Relaxed structures from a DFT study of a free-standing (10-10) film of 6 cation layers cut from wurtzite (P63mc) ZnO; 2×1 cell, with 1 × (O added as a peroxide) on each face per 34 Å² cell

They can include metastable forms, forms that only their symmetry keeps from distorting, and reference structures, such as a clean host or a free molecule. Many lattices were held, and may come from another functional. Learned potentials proposed many of the starting structures, and made any amorphous part.

A film (26 O and 24 Zn atoms), relaxed in r2SCAN+rVV10:
50
Lattice="6.4613 0 0 0 5.2 0 0 0 31.1" pbc="T T F"
O 3.239 1.337 6.994
O 3.241 2.416 8.034
Zn 3.244 4.973 8.042
O 0.01 1.957 8.077
Zn 0.013 0.129 8.345
Zn 1.551 2.572 8.968
Zn 4.931 2.571 8.969
O 1.626 4.561 9.042
O 4.86 4.561 9.043
O 1.634 1.963 10.87
O 4.855 1.962 10.871
Zn 1.642 5.194 10.919
Zn 4.846 5.193 10.92
Zn 0.014 2.58 11.8
Zn 3.244 2.58 11.802
O 0.014 4.559 11.821
O 3.244 4.555 11.839
O 0.017 1.958 13.672
O 3.247 1.958 13.675
Zn 0.017 5.182 13.69
Zn 3.247 5.185 13.704
Zn 1.632 2.581 14.606
Zn 4.863 2.581 14.606
O 1.629 4.557 14.626
O 4.865 4.557 14.625
O 1.635 1.957 16.474
O 4.86 1.957 16.473
Zn 1.633 5.181 16.494
Zn 4.863 5.181 16.493
Zn 0.017 2.585 17.395
Zn 3.248 2.583 17.41
O 0.017 4.558 17.424
O 3.248 4.558 17.427
O 0.015 1.952 19.259
O 3.246 1.956 19.278
Zn 0.015 5.178 19.298
Zn 3.246 5.178 19.3
Zn 1.617 2.589 20.179
Zn 4.875 2.589 20.181
O 1.626 4.558 20.228
O 4.866 4.558 20.229
O 1.63 1.95 22.055
O 4.859 1.95 22.056
Zn 1.703 5.161 22.131
Zn 4.784 5.161 22.133
Zn 3.244 2.717 22.752
O 3.243 4.545 23.022
Zn 0.014 2.363 23.056
O 0.013 5.004 23.065
O 0.015 3.925 24.106

A film (26 O and 24 Zn atoms), relaxed in r2SCAN+rVV10:
50
Lattice="6.4613 0 0 0 5.2 0 0 0 31.1" pbc="T T F"
O 6.454 1.349 7.02
O 3.223 1.965 8.107
O 6.454 2.427 8.061
Zn 6.452 4.987 8.07
Zn 3.221 0.137 8.377
Zn 1.682 2.58 8.997
Zn 4.765 2.58 8.997
O 1.607 4.57 9.071
O 4.837 4.569 9.07
Zn 1.595 0 10.949
Zn 4.855 0 10.948
O 1.604 1.969 10.898
O 4.845 1.969 10.898
Zn 3.224 2.585 11.827
Zn 6.455 2.585 11.83
O 3.225 4.565 11.847
O 6.455 4.561 11.868
O 3.226 1.964 13.7
O 6.456 1.964 13.703
Zn 3.226 5.188 13.716
Zn 6.456 5.19 13.734
Zn 1.61 2.586 14.634
Zn 4.841 2.586 14.635
O 1.613 4.562 14.653
O 4.838 4.562 14.653
O 1.608 1.962 16.501
O 4.846 1.962 16.502
Zn 1.61 5.186 16.52
Zn 4.842 5.186 16.52
Zn 3.227 2.589 17.42
Zn 6.457 2.587 17.44
O 3.226 4.562 17.448
O 6.457 4.563 17.455
O 3.229 1.956 19.283
O 6.46 1.964 19.31
Zn 3.228 5.181 19.321
Zn 6.459 5.184 19.329
Zn 1.633 2.596 20.207
Zn 4.825 2.596 20.207
O 1.618 4.564 20.254
O 4.838 4.564 20.254
O 1.621 1.939 22.079
O 4.839 1.939 22.078
Zn 1.555 5.149 22.17
Zn 4.904 5.149 22.17
Zn 6.461 2.702 22.736
O 3.23 4.509 23.021
O 6.46 4.525 23.052
Zn 3.23 2.222 23.153
O 3.234 0.421 24.08
